Relaxed surfaces of Mg2PbO4 (Pbam)

Miller indices refer to the conventional cell with roughly a = 5.2 Å, b = 10.2 Å, c = 3.2 Å. A slab's termination, or an adsorbate's site, needn't be the most stable one. Unless it was free, the lattice is the bulk crystal's, which may come from another functional.

A (010) slab (8 Mg, 16 O and 4 Pb atoms), relaxed in r2SCAN with the first 16 atoms held:
28
Lattice="3.1636 0 0 0 5.2145 0 0 0 34.0287" pbc="T T F"
Mg 0 2.714 11.583
Mg 0 0.107 12.289
O 1.582 1.415 12.666
O 0 3.718 13.483
Pb 1.582 2.607 14.475
O 0 1.497 15.467
O 1.582 3.799 16.284
Mg 0 5.107 16.661
Mg 0 2.5 17.367
O 1.582 1.192 17.745
O 0 4.104 18.562
Pb 1.582 0 19.554
O 0 1.11 20.546
O 1.582 4.022 21.362
Mg 0 2.714 21.74
Mg 0 0.107 22.446
O 1.582 1.211 7.753
Mg 0 2.139 8.092
O 0 3.925 8.631
Pb 1.582 5.102 9.386
O 0 1.184 10.272
O 1.582 4.06 11.266
O 1.582 1.452 22.762
O 0 3.791 23.757
Pb 1.582 2.495 24.643
O 0 1.317 25.397
Mg 0 4.746 25.936
O 1.582 3.818 26.276

A (101) slab (16 Mg, 32 O and 8 Pb atoms), relaxed in r2SCAN with the first 22 atoms held:
56
Lattice="6.0991 0 0 0 10.1574 0 0 0 25.4395" pbc="T T F"
Pb 3.638 0 10.691
Mg 0.68 2.186 10.747
O 1.537 4.087 11.267
O 4.657 8.349 11.309
O 4.848 3.27 11.425
O 1.868 9.166 11.468
Pb 5.867 5.079 12.044
Mg 2.726 7.265 11.988
Mg 2.909 2.892 12.099
O 3.767 0.992 12.62
O 0.787 6.887 12.662
O 0.978 1.809 12.778
O 4.097 6.071 12.82
Mg 4.955 7.971 13.34
Pb 1.997 0 13.396
Mg 5.138 2.186 13.451
O 5.996 4.087 13.972
O 3.016 8.349 14.014
O 3.207 3.27 14.13
O 0.227 9.166 14.172
Pb 4.226 5.079 14.748
Mg 1.085 7.265 14.693
O 1.198 0.539 7.361
O 4.043 1.752 7.584
Pb 5.312 0.211 7.96
Mg 2.119 2.182 8.11
Mg 1.787 9.022 8.096
O 3.096 4.059 8.369
O 0.07 8.413 8.69
O 3.584 9.071 8.657
O 0.426 3.206 8.856
Mg 4.548 2.968 9.242
Pb 1.539 4.993 9.333
Mg 4.363 7.37 9.422
O 5.414 0.955 9.969
O 5.799 6.054 10.034
O 2.448 6.853 9.968
O 2.564 1.756 10.141
Mg 0.509 7.921 10.668
Mg 1.255 2.842 14.772
O 5.3 6.835 15.299
O 2.065 0.975 15.405
O 5.415 1.775 15.471
O 2.449 6.034 15.471
Mg 3.5 2.291 16.018
Pb 0.225 10.072 16.107
Mg 3.315 8.047 16.198
O 1.339 8.285 16.584
O 1.695 3.334 16.75
O 4.279 3.993 16.783
O 4.767 9.137 17.07
Mg 6.077 3.943 17.344
Mg 5.744 7.26 17.33
Pb 2.551 5.289 17.48
O 3.82 6.831 17.856
O 0.567 5.618 18.079

A (111) slab (16 Mg, 32 O and 8 Pb atoms), relaxed in r2SCAN with the first 24 atoms held:
56
Lattice="6.0991 0 0 1.641 10.5114 0 0 0 24.3869" pbc="T T F"
Mg 6.596 6.673 10.27
Mg 2.909 1.389 10.378
O 5.408 9.93 10.392
O 0.978 0.167 10.755
Pb 5.867 3.516 10.887
Pb 3.638 8.771 10.887
O 4.657 6.864 11.019
Mg 2.726 5.643 11.396
O 1.868 7.613 11.382
Mg 5.138 0.358 11.503
O 4.097 4.274 11.892
O 6.886 5.104 11.95
O 3.207 1.231 12.437
O 5.996 2.061 12.495
Mg 4.955 5.977 12.884
Mg 1.268 0.693 12.991
O 3.767 9.234 13.005
O 7.077 9.982 13.368
Pb 4.226 2.82 13.5
Pb 1.997 8.075 13.5
O 3.016 6.168 13.632
Mg 1.085 4.947 14.009
O 6.326 6.917 13.995
Mg 5.138 10.174 14.117
O 6.292 2.725 7.446
O 3.436 4.296 7.572
O 7.413 10.225 7.782
Mg 4.367 2.609 7.967
Mg 1.924 8.416 8.011
O 2.8 0.973 8.195
Pb 1.464 4.2 8.237
Pb 5.429 9.623 8.285
O 6.324 7.674 8.423
O 3.7 8.224 8.591
Mg 0.695 1.176 8.689
Mg 4.133 6.059 8.77
O 5.749 5.002 9.258
O 2.264 5.856 9.442
O 4.814 1.95 9.858
O 1.578 2.778 9.882
O 2.416 3.557 14.505
O 5.278 4.385 14.529
O 1.73 0.48 14.945
O 4.343 1.334 15.129
Mg 5.96 0.277 15.617
Mg 3.299 5.159 15.698
O 1.935 8.623 15.796
O 5.409 9.173 15.964
Pb 2.529 2.135 16.149
Pb 6.305 7.224 16.102
O 1.193 5.362 16.191
Mg 5.725 3.726 16.42
Mg 3.71 8.431 16.375
O 4.321 6.622 16.605
O 0.557 2.04 16.815
O 3.801 3.61 16.941

A (021) slab (16 Mg, 32 O and 8 Pb atoms), relaxed in r2SCAN with the first 24 atoms held:
56
Lattice="5.2145 0 0 0 11.9669 0 0 0 24.3885" pbc="T T F"
O 1.497 3.48 10.033
O 1.11 9.463 10.033
Mg 5.107 4.494 10.665
Mg 2.714 10.477 10.665
Pb 2.607 1.802 10.852
Pb 0 7.785 10.852
Mg 2.5 5.093 11.038
Mg 0.107 11.077 11.038
O 3.718 0.123 11.67
O 4.104 6.107 11.67
O 3.799 3.337 11.808
O 4.022 9.32 11.808
O 1.192 4.577 12.581
O 1.415 10.561 12.581
O 1.497 1.807 12.719
O 1.11 7.791 12.719
Mg 5.107 2.821 13.35
Mg 2.714 8.805 13.35
Pb 2.607 0.129 13.537
Pb 0 6.112 13.537
Mg 2.5 3.42 13.724
Mg 0.107 9.404 13.724
O 4.104 4.434 14.355
O 3.718 10.418 14.355
O 1.632 5.248 7.34
O 0.976 11.231 7.34
O 1.47 1.776 7.443
O 1.137 7.76 7.443
Pb 2.413 3.499 8.067
Pb 0.194 9.482 8.067
Mg 2.546 0.172 8.158
Mg 0.062 6.156 8.158
Mg 0.094 0.748 8.476
Mg 2.513 6.732 8.476
O 3.712 1.806 8.907
O 4.11 7.789 8.907
O 3.841 4.986 9.049
O 3.981 10.969 9.049
O 1.417 0.226 9.976
O 1.19 6.21 9.976
O 3.797 1.704 14.412
O 4.024 7.688 14.412
O 1.233 2.929 15.34
O 1.374 8.912 15.34
O 1.503 0.125 15.481
O 1.104 6.108 15.481
Mg 5.12 1.183 15.912
Mg 2.701 7.166 15.912
Mg 2.669 1.758 16.231
Mg 5.153 7.742 16.231
Pb 5.021 4.415 16.321
Pb 2.801 10.399 16.321
O 3.744 0.154 16.946
O 4.078 6.138 16.946
O 4.239 2.666 17.048
O 3.583 8.65 17.048
